Relaxed point defects in Gd2Ir3Si (R-3m)

Each is one defect in a periodic cell, named by the atoms that it adds and removes. Nearby atoms may have rearranged, and its site needn't be the most stable one. Unless it was free, the lattice is the bulk crystal's, which may come from another functional.

One interstitial H atom (Gd4HIr6Si2, net moment 28.6 μB), relaxed in r2SCAN with the lattice free:
13
Lattice="-5.5954 0.0095 -0.0518 2.7895 4.8315 0 -5.662 -3.173 -7.9639" pbc="T T T"
Gd -5.792 0.105 -7.487
H -4.102 -0.871 -6.516
Ir -4.246 2.433 -5.97
Ir -2.801 0.073 -5.889
Ir -1.48 2.363 -5.889
Gd -5.639 0.017 -4.441
Si -5.637 3.237 -4.026
Gd -2.864 1.636 -3.43
Ir -1.444 4.037 -1.979
Ir -0.046 1.635 -1.948
Ir 1.335 4.027 -1.948
Gd -2.826 1.614 -0.495
Si -0.07 0.022 -0.03
